Relaxed structures from a DFT study of O on N's site next to P on Si's site in Si3N4 (P63/m)

They can include metastable forms and reference structures, such as a clean host or a free molecule. Learned potentials proposed many of the starting structures, and made any amorphous part.

A periodic cell (N95OPSi71, charge +2), relaxed in HSE06:
168
Lattice="0 -13.1593 0 11.3963 -6.5797 0 -3.7988 6.5797 11.6104" pbc="T T T"
N 8.618 -15.339 0.729
Si 5.386 -14.682 0.725
Si 10.018 -14.317 0.725
N 5.22 -12.952 0.731
N 1.376 -11.187 0.728
N 8.974 -11.179 0.728
Si -0.208 -10.492 0.725
Si 7.389 -10.491 0.714
N 0.001 -8.778 0.734
N 4.817 -8.751 0.72
Si 1.592 -8.1 0.725
Si 9.159 -8.089 0.713
Si 6.207 -7.733 0.712
N 1.401 -6.376 0.728
N 9.006 -6.379 0.723
N 5.167 -4.618 0.729
Si 3.582 -3.905 0.724
N 3.79 -2.191 0.728
N 0.985 -2.144 0.743
Si 2.417 -1.143 0.728
N 7.59 -8.774 0.779
Si 8.974 -5.418 2.147
N 10.381 -17.592 2.185
Si 7.813 -15.826 2.179
N 6.223 -15.142 2.177
N 2.401 -13.355 2.179
N 9.983 -13.364 2.179
Si 5.17 -12.011 2.177
Si 9.81 -11.652 2.165
Si 2.21 -11.633 2.177
N 3.805 -10.962 2.183
N 6.58 -10.959 2.184
Si 4.013 -9.255 2.165
N 2.441 -8.539 2.181
N 6.219 -6.784 2.177
Si 1.379 -5.43 2.176
Si 6.004 -5.043 2.175
N -0.009 -4.378 2.182
N 2.768 -4.396 2.177
N 7.603 -4.394 2.196
Si 0.237 -2.684 2.191
N 9.975 -8.53 2.256
N 8.62 -15.336 3.63
Si 5.395 -14.686 3.629
Si 10.02 -14.316 3.629
N 5.228 -12.954 3.628
N 1.378 -11.184 3.628
N 8.983 -11.169 3.628
Si 7.393 -10.59 3.628
Si -0.205 -10.487 3.628
N 0.001 -8.776 3.626
N 4.866 -8.772 3.627
O 7.683 -8.73 3.628
Si 1.592 -8.097 3.627
P 9.253 -8.049 3.628
Si 6.147 -7.661 3.627
N 1.396 -6.373 3.628
N 8.989 -6.445 3.628
N 5.162 -4.625 3.628
Si 3.579 -3.904 3.628
N 3.801 -2.192 3.63
N 1.015 -2.148 3.628
Si 2.439 -1.136 3.628
N -1.421 -1.95 5
Si 5.17 -12.011 5.079
Si 2.209 -11.633 5.08
N 3.805 -10.962 5.074
N 6.58 -10.959 5.072
Si 4.013 -9.255 5.088
N 2.441 -8.539 5.072
N -1.414 -6.784 5.079
N 6.219 -6.784 5.078
Si 1.378 -5.43 5.081
Si 8.974 -5.418 5.109
Si -1.586 -5.072 5.092
Si 6.004 -5.043 5.081
N -0.009 -4.378 5.072
N 2.768 -4.395 5.079
N 7.603 -4.395 5.062
Si 0.237 -2.683 5.064
Si 7.813 -2.667 5.081
N 6.223 -1.984 5.082
N 2.401 -0.196 5.077
N -1.015 2.147 5.071
N 8.618 -15.339 6.533
N 5.221 -12.954 6.525
N 1.375 -11.188 6.529
N 8.975 -11.178 6.528
Si -0.209 -10.491 6.531
Si 7.39 -10.491 6.542
N 0 -8.777 6.516
N 4.818 -8.752 6.532
N 7.59 -8.774 6.478
Si 1.592 -8.1 6.528
Si 9.159 -8.088 6.543
Si -1.378 -7.737 6.534
Si 6.207 -7.734 6.543
N 1.401 -6.375 6.528
N 9.006 -6.379 6.532
N 5.167 -4.618 6.527
Si 3.582 -3.906 6.531
N 3.791 -2.191 6.533
N 0.985 -2.143 6.512
Si 5.387 -1.524 6.534
Si 2.417 -1.143 6.527
Si 5.177 -12.008 7.98
N 3.8 -10.967 7.981
N 6.579 -10.983 7.98
Si 4.005 -9.253 7.988
N 2.424 -8.549 7.98
N -1.412 -6.784 7.981
N 6.195 -6.785 7.981
Si 1.377 -5.429 7.983
Si -1.589 -5.062 7.987
Si 6.006 -5.06 7.983
N -0.001 -4.385 7.974
N 2.774 -4.402 7.98
N 7.597 -4.389 7.976
Si 0.206 -2.674 7.976
Si 7.808 -2.672 7.986
N -1.385 -1.976 7.961
N 6.219 -1.976 7.987
N 2.391 -0.203 7.979
Si -2.419 1.158 7.995
Si 2.207 1.522 7.983
N -1.019 2.17 7.979
Si 7.387 -10.488 9.436
N -0.004 -8.772 9.43
N 4.815 -8.754 9.436
N 7.594 -8.773 9.42
Si 1.587 -8.1 9.433
Si -1.382 -7.732 9.435
Si 6.214 -7.734 9.437
N 1.407 -6.375 9.435
N -2.425 -4.607 9.433
N 5.169 -4.612 9.433
Si 3.584 -3.909 9.431
N 1.011 -2.167 9.423
Si -2.213 -1.521 9.432
Si 5.384 -1.523 9.435
Si 2.416 -1.152 9.428
N -2.391 0.201 9.434
N 5.21 0.201 9.432
N 1.371 1.968 9.434
Si -0.213 2.674 9.434
N -2.788 4.41 9.441
N 3.794 -2.194 9.45
Si 5.177 -12.001 10.872
N 3.798 -10.968 10.894
N 6.58 -10.99 10.887
Si 4.007 -9.25 10.887
N 2.421 -8.553 10.886
N -1.411 -6.782 10.887
N 6.188 -6.785 10.888
Si 1.377 -5.429 10.884
Si -1.591 -5.059 10.885
Si 6.008 -5.063 10.88
N 0.001 -4.386 10.887
N 2.778 -4.402 10.887
N 7.597 -4.386 10.89
Si 0.207 -2.674 10.875
Si 7.805 -2.674 10.888
N -1.375 -1.97 10.88
N 6.212 -1.978 10.905
N 2.396 -0.205 10.884
Si -2.42 1.151 10.886
Si 2.206 1.521 10.882
N -1.024 2.177 10.886

A periodic cell (N95OPSi71), relaxed in HSE06:
168
Lattice="0 -13.1593 0 11.3963 -6.5797 0 -3.7988 6.5797 11.6104" pbc="T T T"
N 8.616 -15.327 0.725
Si 5.376 -14.692 0.722
Si 10.02 -14.312 0.722
N 5.137 -12.98 0.711
N 1.37 -11.187 0.713
N 8.998 -11.188 0.741
Si -0.212 -10.482 0.704
N 0.004 -8.77 0.713
N 4.821 -8.765 0.726
Si 1.594 -8.098 0.724
Si 9.173 -8.11 0.736
Si 6.219 -7.741 0.733
N 1.41 -6.374 0.727
N 9 -6.38 0.725
N 5.174 -4.606 0.725
Si 3.586 -3.915 0.726
N 1.009 -2.162 0.726
N 3.786 -2.203 0.726
Si 2.417 -1.149 0.722
Si 7.399 -10.526 0.811
N 7.584 -8.799 0.785
N 10.381 -17.552 2.159
Si 7.809 -15.825 2.179
N 6.221 -15.12 2.178
N 2.385 -13.356 2.172
N 10.006 -13.361 2.172
Si 5.114 -12.039 2.162
Si 2.197 -11.633 2.169
Si 9.858 -11.633 2.172
N 6.633 -11.178 2.237
N 3.789 -10.951 2.167
Si 4.019 -9.242 2.182
N 10.009 -8.551 2.187
N 2.434 -8.54 2.178
N 6.177 -6.778 2.173
Si 1.394 -5.428 2.179
Si 8.984 -5.415 2.171
Si 6.009 -5.055 2.177
N 0.028 -4.371 2.186
N 2.793 -4.417 2.181
N 7.598 -4.381 2.174
Si 0.209 -2.653 2.181
N 8.63 -15.348 3.628
Si 5.374 -14.688 3.629
Si 10.019 -14.309 3.627
N 5.068 -12.976 3.628
P 7.446 -11.899 3.627
N 1.369 -11.185 3.625
N 9.003 -11.168 3.626
Si -0.217 -10.48 3.621
N 0.004 -8.768 3.624
N 4.848 -8.754 3.627
O 7.626 -8.563 3.629
Si 1.593 -8.096 3.627
Si 9.183 -8.068 3.627
Si 6.23 -7.712 3.629
N 1.412 -6.373 3.63
N 9.054 -6.341 3.625
N 5.179 -4.604 3.632
Si 3.591 -3.914 3.634
N 1.015 -2.151 3.628
N 3.787 -2.203 3.63
Si 2.425 -1.142 3.628
N 6.633 -11.178 5.018
Si 5.114 -12.039 5.093
Si 2.198 -11.633 5.081
N 3.789 -10.951 5.086
Si 4.02 -9.242 5.072
N 2.434 -8.54 5.076
N -1.391 -6.781 5.08
N 6.177 -6.778 5.085
Si 1.395 -5.428 5.081
Si 8.983 -5.415 5.08
Si -1.538 -5.053 5.081
Si 6.008 -5.055 5.087
N 0.028 -4.371 5.069
N 2.793 -4.416 5.089
N 7.598 -4.381 5.085
Si 0.209 -2.653 5.074
Si 7.808 -2.665 5.077
N -1.387 -1.971 5.068
N 6.22 -1.961 5.08
N 2.385 -0.197 5.084
N -1.015 2.187 5.082
Si 7.399 -10.526 6.443
N 8.614 -15.327 6.531
N 5.138 -12.981 6.544
N 1.371 -11.188 6.536
N 8.998 -11.186 6.511
Si -0.211 -10.482 6.534
N 0.005 -8.769 6.533
N 4.823 -8.765 6.529
N 7.584 -8.799 6.472
Si 1.595 -8.097 6.53
Si 9.173 -8.11 6.518
Si -1.376 -7.732 6.531
Si 6.219 -7.74 6.525
N 1.412 -6.373 6.533
N 8.998 -6.381 6.526
N 5.172 -4.607 6.54
Si 3.585 -3.915 6.548
N 1.009 -2.162 6.529
N 3.786 -2.203 6.537
Si 5.375 -1.533 6.536
Si 2.417 -1.149 6.534
N 6.588 -11.005 7.928
Si 5.175 -12.014 7.977
N 3.798 -10.969 7.987
Si 4.011 -9.257 7.981
N 2.429 -8.548 7.981
N -1.407 -6.784 7.98
N 6.193 -6.79 7.977
Si 1.38 -5.427 7.987
Si -1.588 -5.06 7.973
Si 6.006 -5.064 7.988
N 0.002 -4.386 7.976
N 2.782 -4.41 8.005
N 7.596 -4.389 7.986
Si 0.206 -2.671 7.978
Si 7.806 -2.674 7.982
N -1.383 -1.975 7.973
N 6.219 -1.975 7.985
N 2.384 -0.207 7.989
Si -2.422 1.148 7.98
Si 2.208 1.517 7.986
N -1.021 2.171 7.982
Si 7.38 -10.495 9.395
N -0.002 -8.775 9.433
N 4.817 -8.756 9.433
N 7.593 -8.779 9.412
Si 1.59 -8.101 9.433
Si -1.383 -7.734 9.431
Si 6.218 -7.736 9.43
N 1.408 -6.377 9.435
N -2.429 -4.612 9.419
N 5.169 -4.617 9.442
N 1.014 -2.175 9.432
Si -2.212 -1.525 9.428
Si 5.384 -1.524 9.438
Si 2.416 -1.157 9.438
N -2.394 0.199 9.432
N 5.208 0.2 9.431
N 1.371 1.965 9.437
Si -0.213 2.669 9.434
N -2.787 4.408 9.434
Si 3.583 -3.916 9.47
N 3.793 -2.199 9.454
Si 5.178 -12.011 10.881
N 3.8 -10.969 10.886
N 6.578 -10.987 10.861
Si 4.01 -9.254 10.885
N 2.424 -8.552 10.885
N -1.417 -6.784 10.879
N 6.193 -6.786 10.881
Si 1.375 -5.433 10.889
Si -1.595 -5.061 10.873
Si 6.01 -5.062 10.889
N -0.003 -4.389 10.876
N 2.789 -4.424 10.937
N 7.599 -4.387 10.888
Si 0.21 -2.677 10.883
Si 7.803 -2.671 10.887
N -1.373 -1.969 10.881
N 6.213 -1.977 10.892
N 2.394 -0.211 10.892
Si -2.421 1.15 10.883
Si 2.21 1.515 10.888
N -1.019 2.168 10.885

A periodic cell (N95OPSi71, charge -2), relaxed in HSE06:
168
Lattice="0 -13.1593 0 11.3963 -6.5797 0 -3.7988 6.5797 11.6104" pbc="T T T"
N 8.899 -6.371 0.649
N 8.609 -15.307 0.709
Si 5.407 -14.68 0.733
Si 10.011 -14.296 0.722
N 5.203 -12.957 0.724
N 1.343 -11.193 0.729
N 8.974 -11.181 0.726
Si 7.387 -10.485 0.731
Si -0.233 -10.441 0.721
N 4.824 -8.763 0.728
N 7.614 -8.78 0.75
N 0.006 -8.734 0.694
Si 1.594 -8.085 0.721
Si 9.206 -8.068 0.741
Si 6.235 -7.737 0.732
N 1.421 -6.365 0.727
N 5.182 -4.619 0.726
Si 3.601 -3.913 0.729
N 1.076 -2.231 0.717
N 3.821 -2.197 0.731
Si 2.433 -1.168 0.731
N 10.145 -8.429 2.137
N 7.627 -4.404 2.138
N 10.296 -17.344 2.156
Si 7.84 -15.868 2.17
N 6.25 -15.129 2.176
N 2.388 -13.376 2.183
N 9.977 -13.357 2.178
Si 5.168 -12.007 2.174
Si 2.181 -11.649 2.181
Si 9.794 -11.633 2.188
N 3.781 -10.974 2.172
N 6.575 -10.999 2.172
Si 3.995 -9.256 2.174
N 2.412 -8.556 2.169
N 6.178 -6.801 2.182
Si 9.084 -5.48 2.165
Si 1.389 -5.428 2.181
Si 6.05 -5.065 2.174
N -0.005 -4.41 2.167
N 2.798 -4.42 2.175
Si 0.24 -2.706 2.189
P -0.929 -0.378 3.084
N 8.612 -15.321 3.634
Si 5.405 -14.681 3.622
Si 10.005 -14.292 3.639
N 5.205 -12.956 3.622
N 1.357 -11.16 3.624
N 8.947 -11.183 3.625
Si 7.372 -10.481 3.63
Si -0.243 -10.448 3.62
O 7.387 -8.855 3.619
N 4.759 -8.728 3.628
Si 1.591 -8.101 3.63
Si 6.199 -7.745 3.628
N 1.443 -6.383 3.623
N 5.188 -4.612 3.62
Si 3.599 -3.911 3.628
N 1.104 -2.31 3.639
N 3.819 -2.196 3.628
Si 2.409 -1.186 3.634
N -0.002 -8.739 3.65
N 8.894 -6.335 3.668
Si 5.171 -12.006 5.072
Si 2.187 -11.65 5.068
N 3.784 -10.974 5.073
N 6.572 -10.993 5.082
Si 3.993 -9.255 5.079
N 2.41 -8.559 5.089
N -1.421 -6.759 5.083
N 6.176 -6.797 5.076
Si 1.403 -5.443 5.079
Si 8.954 -5.445 5.097
Si 6.01 -5.069 5.076
Si -1.581 -5.002 5.085
N 0.037 -4.434 5.077
N 2.816 -4.438 5.082
N 7.585 -4.379 5.106
Si 0.181 -2.695 5.103
Si 7.813 -2.675 5.08
N 6.235 -1.957 5.078
N 2.385 -0.215 5.076
N -1.037 2.191 5.082
N -1.356 -2.172 5.218
N 8.616 -15.325 6.534
N 5.203 -12.954 6.522
N 1.363 -11.194 6.528
N 8.943 -11.234 6.549
Si -0.225 -10.486 6.526
Si 7.388 -10.481 6.529
N -0.01 -8.769 6.541
N 4.807 -8.751 6.527
N 7.589 -8.778 6.532
Si 1.581 -8.105 6.537
Si 9.223 -8.135 6.475
Si -1.385 -7.716 6.526
Si 6.228 -7.742 6.528
N 1.425 -6.385 6.539
N 5.176 -4.614 6.533
Si 3.593 -3.909 6.532
N 3.818 -2.195 6.531
Si 5.4 -1.517 6.527
Si 2.425 -1.169 6.532
N 9.007 -6.385 6.553
N 1.081 -2.224 6.551
Si 5.176 -12.003 7.968
N 3.794 -10.965 7.967
N 6.569 -10.978 7.981
Si 4.009 -9.251 7.977
N 2.42 -8.556 7.988
N -1.4 -6.785 7.992
N 6.185 -6.782 7.979
Si 1.373 -5.421 7.979
Si -1.598 -5.061 7.986
Si 6.013 -5.058 7.981
N -0.008 -4.387 7.986
N 2.787 -4.416 7.986
N 7.602 -4.386 7.994
Si 0.195 -2.662 7.967
Si 7.814 -2.674 7.984
N -1.377 -1.955 8.016
N 6.231 -1.964 7.98
N 2.394 -0.206 7.981
Si -2.417 1.138 7.984
Si 2.205 1.516 7.975
N -1.022 2.177 7.987
Si 7.377 -10.481 9.431
N 0.001 -8.773 9.441
N 7.596 -8.767 9.438
N 4.815 -8.74 9.424
Si 1.588 -8.095 9.436
Si -1.377 -7.733 9.438
Si 6.222 -7.725 9.43
N 1.404 -6.372 9.433
N -2.439 -4.62 9.441
N 5.173 -4.604 9.432
Si 3.587 -3.905 9.434
N 1.021 -2.186 9.434
N 3.8 -2.191 9.437
Si -2.205 -1.513 9.437
Si 5.394 -1.513 9.434
Si 2.413 -1.158 9.432
N -2.398 0.211 9.45
N 5.204 0.21 9.409
N 1.369 1.963 9.428
Si -0.211 2.671 9.432
N -2.776 4.408 9.434
N 3.785 -10.947 10.843
Si 5.154 -11.996 10.861
N 6.561 -10.968 10.878
Si 4.01 -9.24 10.877
N 2.428 -8.536 10.882
N -1.407 -6.787 10.893
N 6.183 -6.77 10.878
Si 1.373 -5.425 10.885
Si -1.606 -5.062 10.894
Si 6.01 -5.048 10.885
N -0.01 -4.389 10.89
N 2.78 -4.408 10.886
N 7.6 -4.381 10.885
Si 0.213 -2.672 10.883
Si 7.815 -2.666 10.892
N -1.367 -1.963 10.893
N 6.231 -1.964 10.876
N 2.375 -0.211 10.882
Si -2.417 1.162 10.889
Si 2.208 1.516 10.881
N -1.007 2.17 10.886

A periodic cell (N95OPSi71, charge +2), relaxed in DD-r2SCAN (24.8% exact exchange):
168
Lattice="0 -13.1054 0 11.3496 -6.5527 0 -3.7832 6.5527 11.5686" pbc="T T T"
N 8.582 -15.278 0.727
Si 5.365 -14.619 0.723
Si 9.976 -14.26 0.723
N 5.2 -12.896 0.729
N 1.373 -11.142 0.726
N 8.94 -11.134 0.726
Si -0.204 -10.449 0.723
Si 7.362 -10.448 0.713
N 0.002 -8.741 0.732
N 4.796 -8.716 0.718
Si 1.586 -8.064 0.723
Si 9.122 -8.053 0.711
Si 6.181 -7.703 0.711
N 8.97 -6.35 0.722
N 1.396 -6.347 0.726
N 5.149 -4.6 0.727
Si 3.571 -3.889 0.722
N 3.776 -2.182 0.725
N 0.98 -2.136 0.741
Si 2.407 -1.14 0.725
N 7.56 -8.737 0.777
Si 8.939 -5.393 2.14
N 10.342 -17.519 2.178
Si 7.779 -15.761 2.172
N 6.196 -15.078 2.17
N 2.392 -13.302 2.171
N 9.943 -13.311 2.172
Si 5.152 -11.959 2.17
Si 2.203 -11.588 2.169
Si 9.772 -11.605 2.158
N 3.791 -10.917 2.175
N 6.556 -10.911 2.178
Si 3.995 -9.216 2.158
N 2.43 -8.502 2.173
N 9.932 -8.495 2.249
N 6.195 -6.759 2.17
Si 1.376 -5.405 2.168
Si 5.981 -5.025 2.167
N -0.008 -4.359 2.175
N 2.76 -4.376 2.17
N 7.573 -4.377 2.188
Si 0.234 -2.672 2.184
N 8.583 -15.274 3.618
Si 5.373 -14.622 3.617
Si 9.978 -14.259 3.616
N 5.207 -12.898 3.616
N 1.375 -11.139 3.616
N 8.949 -11.122 3.615
Si 7.366 -10.544 3.616
Si -0.2 -10.445 3.615
N 0.002 -8.74 3.614
N 4.847 -8.738 3.614
O 7.652 -8.694 3.615
Si 1.585 -8.061 3.614
P 9.214 -8.015 3.615
Si 6.123 -7.632 3.615
N 8.951 -6.418 3.615
N 1.391 -6.344 3.615
N 5.145 -4.607 3.615
Si 3.568 -3.888 3.615
N 3.786 -2.182 3.617
N 1.009 -2.14 3.615
Si 2.427 -1.134 3.615
N 7.573 -4.377 5.045
Si 0.234 -2.671 5.046
N -1.418 -1.942 4.982
Si 5.152 -11.959 5.061
Si 2.203 -11.588 5.062
N 3.791 -10.917 5.056
N 6.556 -10.911 5.053
Si 3.995 -9.216 5.07
N 2.43 -8.502 5.054
N -1.407 -6.758 5.06
N 6.195 -6.759 5.06
Si 1.375 -5.405 5.063
Si 8.94 -5.393 5.091
Si -1.578 -5.052 5.073
Si 5.982 -5.026 5.063
N -0.008 -4.359 5.055
N 2.76 -4.376 5.061
Si 7.779 -2.656 5.063
N 6.196 -1.974 5.064
N 2.392 -0.197 5.059
N -1.008 2.139 5.052
N 8.581 -15.277 6.509
N 5.201 -12.898 6.502
N 1.373 -11.143 6.506
N 8.941 -11.133 6.505
Si -0.204 -10.448 6.508
Si 7.363 -10.448 6.518
N 0.001 -8.741 6.493
N 4.797 -8.717 6.509
N 7.56 -8.737 6.455
Si 1.586 -8.064 6.505
Si 9.122 -8.052 6.52
Si -1.373 -7.707 6.511
Si 6.181 -7.704 6.519
N 8.969 -6.35 6.509
N 1.396 -6.346 6.505
N 5.149 -4.6 6.504
Si 3.571 -3.89 6.508
N 3.776 -2.182 6.51
N 0.98 -2.135 6.489
Si 5.365 -1.515 6.51
Si 2.407 -1.14 6.504
N 0 -4.366 7.945
N 7.566 -4.37 7.948
Si 0.204 -2.662 7.948
N -1.381 -1.966 7.933
Si 5.158 -11.956 7.952
N 3.785 -10.922 7.952
N 6.555 -10.936 7.952
Si 3.987 -9.214 7.96
N 2.413 -8.512 7.951
N -1.405 -6.759 7.952
N 6.17 -6.76 7.953
Si 1.374 -5.405 7.955
Si -1.581 -5.044 7.959
Si 5.983 -5.041 7.955
N 2.766 -4.382 7.952
Si 7.774 -2.66 7.958
N 6.193 -1.967 7.958
N 2.383 -0.204 7.951
Si -2.406 1.156 7.966
Si 2.2 1.513 7.955
N -1.011 2.163 7.951
Si 7.36 -10.445 9.402
N -0.003 -8.736 9.396
N 4.795 -8.719 9.402
N 7.564 -8.737 9.387
Si 1.581 -8.064 9.399
Si -1.377 -7.702 9.402
Si 6.188 -7.704 9.403
N 1.402 -6.346 9.401
N -2.412 -4.589 9.4
N 5.151 -4.594 9.399
Si 3.573 -3.893 9.397
N 1.005 -2.159 9.39
N 3.78 -2.184 9.416
Si -2.204 -1.512 9.398
Si 5.362 -1.514 9.402
Si 2.406 -1.149 9.394
N -2.381 0.203 9.4
N 5.19 0.203 9.398
N 1.368 1.959 9.401
Si -0.208 2.663 9.4
N -2.778 4.391 9.408
Si 5.159 -11.95 10.833
N 6.556 -10.943 10.848
Si 3.989 -9.212 10.848
N 2.41 -8.516 10.847
N -1.404 -6.757 10.848
N 6.164 -6.759 10.849
Si 1.374 -5.404 10.845
Si -1.582 -5.04 10.846
Si 5.985 -5.044 10.841
N 0.002 -4.368 10.848
N 2.77 -4.382 10.849
Si 0.205 -2.662 10.836
Si 7.771 -2.662 10.849
N -1.371 -1.96 10.842
N 2.388 -0.206 10.846
Si -2.407 1.149 10.847
Si 2.199 1.513 10.843
N -1.017 2.17 10.847
N 3.783 -10.923 10.855
N 7.566 -4.368 10.851
N 6.185 -1.969 10.867

A periodic cell (N95OPSi71), relaxed in DD-r2SCAN (24.8% exact exchange):
168
Lattice="0 -13.1054 0 11.3496 -6.5527 0 -3.7832 6.5527 11.5686" pbc="T T T"
N 8.579 -15.265 0.724
Si 5.354 -14.628 0.721
Si 9.978 -14.254 0.72
N 5.119 -12.922 0.71
N 1.366 -11.142 0.711
N 8.963 -11.143 0.74
Si -0.209 -10.438 0.702
N 0.004 -8.733 0.712
N 4.8 -8.729 0.723
Si 1.587 -8.062 0.722
Si 9.136 -8.073 0.734
Si 6.192 -7.71 0.731
N 8.964 -6.351 0.723
N 1.405 -6.345 0.725
N 5.155 -4.588 0.723
Si 3.575 -3.898 0.724
N 1.004 -2.154 0.724
N 3.772 -2.193 0.724
Si 2.405 -1.146 0.72
Si 7.372 -10.481 0.81
N 7.554 -8.761 0.783
N 10.341 -17.478 2.153
Si 7.775 -15.758 2.173
N 6.193 -15.056 2.172
N 2.375 -13.303 2.164
N 9.967 -13.307 2.166
Si 5.093 -11.987 2.156
Si 2.188 -11.587 2.162
Si 9.82 -11.586 2.164
N 6.606 -11.127 2.231
N 3.772 -10.906 2.159
Si 4.001 -9.203 2.175
N 2.422 -8.503 2.171
N 9.967 -8.515 2.179
N 6.153 -6.752 2.167
Si 1.392 -5.403 2.172
Si 8.949 -5.39 2.164
Si 5.986 -5.037 2.17
N 0.029 -4.352 2.178
N 2.784 -4.396 2.174
N 7.567 -4.362 2.167
Si 0.207 -2.641 2.173
N 8.594 -15.286 3.616
Si 5.351 -14.624 3.616
Si 9.977 -14.252 3.614
N 5.044 -12.92 3.615
P 7.419 -11.84 3.615
N 1.365 -11.14 3.612
N 8.971 -11.121 3.614
Si -0.213 -10.437 3.609
N 0.005 -8.731 3.612
N 4.827 -8.72 3.615
O 7.596 -8.528 3.616
Si 1.586 -8.06 3.615
Si 9.145 -8.035 3.614
Si 6.204 -7.685 3.617
N 1.407 -6.344 3.618
N 9.015 -6.314 3.613
N 5.16 -4.586 3.619
Si 3.579 -3.898 3.622
N 3.772 -2.194 3.618
N 1.009 -2.143 3.615
Si 2.413 -1.139 3.615
N 6.606 -11.127 4.998
Si 5.094 -11.987 5.074
Si 2.189 -11.587 5.063
N 3.773 -10.906 5.069
Si 4.001 -9.203 5.055
N 2.423 -8.503 5.059
N -1.383 -6.754 5.062
N 6.153 -6.752 5.067
Si 1.392 -5.403 5.064
Si 8.948 -5.391 5.062
Si -1.529 -5.033 5.064
Si 5.985 -5.036 5.069
N 0.029 -4.352 5.052
N 2.784 -4.395 5.071
N 7.567 -4.362 5.067
Si 7.774 -2.653 5.059
Si 0.207 -2.641 5.057
N -1.382 -1.962 5.05
N 6.192 -1.951 5.061
N 2.375 -0.198 5.066
N -1.009 2.179 5.064
Si 7.372 -10.481 6.419
N 7.554 -8.761 6.449
N 8.577 -15.264 6.508
N 5.119 -12.923 6.52
N 1.367 -11.142 6.513
N 8.963 -11.141 6.488
Si -0.208 -10.438 6.511
N 0.005 -8.733 6.509
N 4.801 -8.73 6.506
Si 1.588 -8.061 6.507
Si 9.136 -8.073 6.495
Si -1.372 -7.701 6.507
Si 6.192 -7.71 6.502
N 8.962 -6.352 6.503
N 1.407 -6.344 6.511
N 5.154 -4.589 6.517
Si 3.574 -3.898 6.525
N 1.004 -2.154 6.507
N 3.771 -2.193 6.514
Si 5.353 -1.523 6.513
Si 2.406 -1.146 6.512
Si 5.156 -11.961 7.948
N 6.563 -10.957 7.899
N 6.168 -6.764 7.949
Si -1.58 -5.041 7.945
N 0.002 -4.368 7.948
N -1.38 -1.965 7.945
N 3.783 -10.923 7.959
Si 3.992 -9.218 7.954
N 2.417 -8.511 7.953
N -1.401 -6.758 7.952
Si 1.377 -5.402 7.959
Si 5.983 -5.045 7.96
N 2.772 -4.389 7.977
N 7.566 -4.37 7.957
Si 0.202 -2.659 7.95
Si 7.772 -2.661 7.953
N 6.191 -1.965 7.956
N 2.375 -0.207 7.961
Si -2.41 1.146 7.952
Si 2.2 1.509 7.958
N -1.015 2.165 7.954
Si 7.353 -10.451 9.361
N -0.002 -8.738 9.399
N 4.795 -8.721 9.399
N 7.563 -8.742 9.378
Si 1.583 -8.064 9.4
Si -1.378 -7.703 9.398
Si 6.191 -7.705 9.396
N 1.403 -6.347 9.402
N -2.417 -4.593 9.386
N 5.15 -4.598 9.409
Si 3.571 -3.899 9.436
N 1.008 -2.167 9.399
N 3.778 -2.189 9.421
Si -2.204 -1.515 9.394
Si 5.361 -1.514 9.404
Si 2.404 -1.153 9.405
N -2.384 0.202 9.399
N 5.187 0.203 9.398
N 1.368 1.957 9.404
Si -0.209 2.659 9.401
N -2.777 4.389 9.401
Si 5.159 -11.958 10.842
N 3.784 -10.923 10.847
N 6.553 -10.939 10.822
Si 3.992 -9.215 10.847
N 2.413 -8.515 10.847
N -1.41 -6.758 10.84
N 6.168 -6.759 10.842
Si -1.587 -5.042 10.834
N -0.002 -4.37 10.837
N 7.568 -4.368 10.849
Si 0.206 -2.665 10.845
Si 7.768 -2.659 10.848
N -1.369 -1.959 10.843
Si -2.408 1.149 10.845
Si 2.202 1.508 10.849
N -1.013 2.162 10.846
Si 1.372 -5.407 10.851
Si 5.986 -5.043 10.851
N 2.78 -4.403 10.899
N 6.185 -1.967 10.853
N 2.385 -0.212 10.853
